Relaxed structures: Cmcm LaRh(001) on Cmcm CaPtO3(010)

2 cells of LaRh(001) on 2 of CaPtO3(010), with [110] along [100]; the film is strained by +4.8% and −3.4% in the plane and −0.2% along its normal. The learned potential PET-MAD placed the film on the substrate, for up to three pairs of terminations. DFT then relaxed up to 6 Å on each side of the interface, with the rest of the substrate held and the rest of the film rigid, and the same atoms of each slab alone.

The interface (20 Ca, 12 La, 60 O, 20 Pt and 12 Rh atoms), relaxed in r2SCAN+rVV10:
124
Lattice="-6.284 0 0 -3.142 -7.3569 0 0 0 51.2" pbc="T T F"
O -6.283 -3.398 6.868
O -3.141 -3.398 6.868
Pt -4.713 -3.554 8.018
Pt -1.571 -3.554 8.018
O -4.711 -1.85 8.97
O -1.569 -1.85 8.97
O -6.284 -4.149 9.293
O -3.142 -4.149 9.293
Ca -7.857 -5.347 10.533
Ca -4.715 -5.347 10.533
Ca -6.282 -1.95 10.501
Ca -3.14 -1.95 10.501
O -4.713 -0.29 11.614
O -1.571 -0.29 11.614
O -4.711 -3.321 11.725
O -1.569 -3.321 11.725
O -6.287 -5.512 12.132
O -3.145 -5.512 12.132
Pt -6.284 -7.352 12.927
Pt -3.142 -7.352 12.927
Pt -6.283 -3.675 12.973
Pt -3.141 -3.675 12.973
O -6.284 -1.839 13.761
O -3.142 -1.839 13.761
O -7.855 -7.009 14.214
O -4.713 -7.009 14.214
O -7.855 -4.026 14.214
O -4.713 -4.026 14.214
Ca -6.284 -5.518 15.393
Ca -3.142 -5.518 15.393
Ca -4.713 -1.839 15.417
Ca -1.571 -1.839 15.417
O -6.284 -3.331 16.596
O -3.142 -3.331 16.596
O -6.284 -0.347 16.596
O -3.142 -0.347 16.596
O -7.855 -5.518 17.05
O -4.713 -5.518 17.05
Pt -4.713 -3.679 17.867
Pt -1.571 -3.679 17.867
Pt -4.713 0 17.867
Pt -1.571 0 17.867
O -4.713 -1.839 18.685
O -1.571 -1.839 18.685
O -6.284 -7.009 19.138
O -3.142 -7.009 19.138
O -6.284 -4.026 19.138
O -3.142 -4.026 19.138
Ca -7.855 -5.518 20.318
Ca -4.713 -5.518 20.318
Ca -6.284 -1.839 20.341
Ca -3.142 -1.839 20.341
O -4.713 -3.331 21.521
O -1.571 -3.331 21.521
O -4.713 -0.347 21.521
O -1.571 -0.347 21.521
O -6.284 -5.518 21.974
O -3.142 -5.518 21.974
Pt -6.284 -3.679 22.792
Pt -3.142 -3.679 22.792
Pt -3.142 0 22.792
Pt 0 0 22.792
O -6.284 -1.839 23.61
O -3.142 -1.839 23.61
O -7.855 -7.009 24.063
O -4.713 -7.009 24.063
O -7.855 -4.026 24.063
O -4.713 -4.026 24.063
Ca -6.284 -5.518 25.242
Ca -3.142 -5.518 25.242
Ca -4.713 -1.839 25.266
Ca -1.571 -1.839 25.266
O -6.284 -3.331 26.445
O -3.142 -3.331 26.445
O -6.284 -0.347 26.445
O -3.142 -0.347 26.445
O -7.855 -5.518 26.899
O -4.713 -5.518 26.899
Pt -4.712 -7.352 27.726
Pt -7.855 -3.683 27.706
Pt -4.711 -3.686 27.701
Pt -4.711 0.001 27.709
O -4.705 -1.842 28.483
O -1.572 -1.843 28.503
O -6.252 -4.026 29.025
O -3.17 -4.027 29.033
O -6.338 -7.028 29.073
O -3.078 -7.03 29.073
Ca -4.691 -5.641 30.134
Ca -7.841 -5.397 30.084
Ca -6.271 -1.875 30.061
Ca -3.148 -1.868 30.073
O -1.556 -1.686 31.676
O -6.236 -5.354 31.768
O -3.13 -5.366 31.81
O -4.729 -2.206 31.828
Pt -6.315 -1.483 33
Pt -3.107 -1.521 32.989
La -4.686 -4.269 33.224
La -7.775 -6.271 33.283
O -1.613 -0.659 34.04
O -4.691 -1.275 34.27
Rh -7.387 -4.171 34.783
Rh -5.244 -6.159 35.174
La -1.11 -1.647 36.137
Rh -4.779 -0.606 36.316
La -2.86 -5.311 36.562
Rh -5.838 -4.221 36.916
La -6.038 -6.405 38.376
La -4.475 -2.575 38.438
Rh -9.318 -7.347 38.582
Rh -1.591 -3.631 38.617
La -2.825 -5.327 40.506
Rh -5.824 -4.294 40.469
La -1.254 -1.649 40.506
Rh -4.253 -0.616 40.469
Rh -3.183 -7.337 42.508
La -6.018 -6.227 42.527
Rh -1.612 -3.659 42.508
La -4.447 -2.549 42.527
Rh -5.857 -3.85 44.352
Rh -4.286 -0.172 44.352
La -2.552 -5.308 44.529
La -0.98 -1.629 44.529

The strained slab of Cmcm LaRh(001) alone (12 La and 12 Rh atoms), relaxed in r2SCAN+rVV10:
24
Lattice="-6.284 0 0 -3.142 -7.3569 0 0 0 24" pbc="T T F"
La -7.382 -6.531 6.355
La -4.471 -3.265 7.082
Rh -7.762 -4.28 7.425
Rh -5.991 -6.48 8.406
Rh -4.611 -1.148 8.77
La -1.29 -1.614 8.904
Rh -5.664 -4.001 9.262
La -2.737 -5.511 9.426
Rh -7.678 -3.598 11.23
Rh -6.218 -0.12 11.205
La -5.978 -6.325 11.347
La -4.385 -2.601 11.261
La -2.74 -5.381 13.313
Rh -5.738 -4.348 13.276
La -1.169 -1.702 13.313
Rh -4.167 -0.669 13.276
La -5.933 -6.281 15.335
Rh -7.81 -3.712 15.316
La -4.362 -2.603 15.335
Rh -6.239 -0.034 15.316
Rh -5.771 -3.904 17.16
Rh -4.2 -0.225 17.16
La -2.466 -5.361 17.337
La -0.895 -1.683 17.337
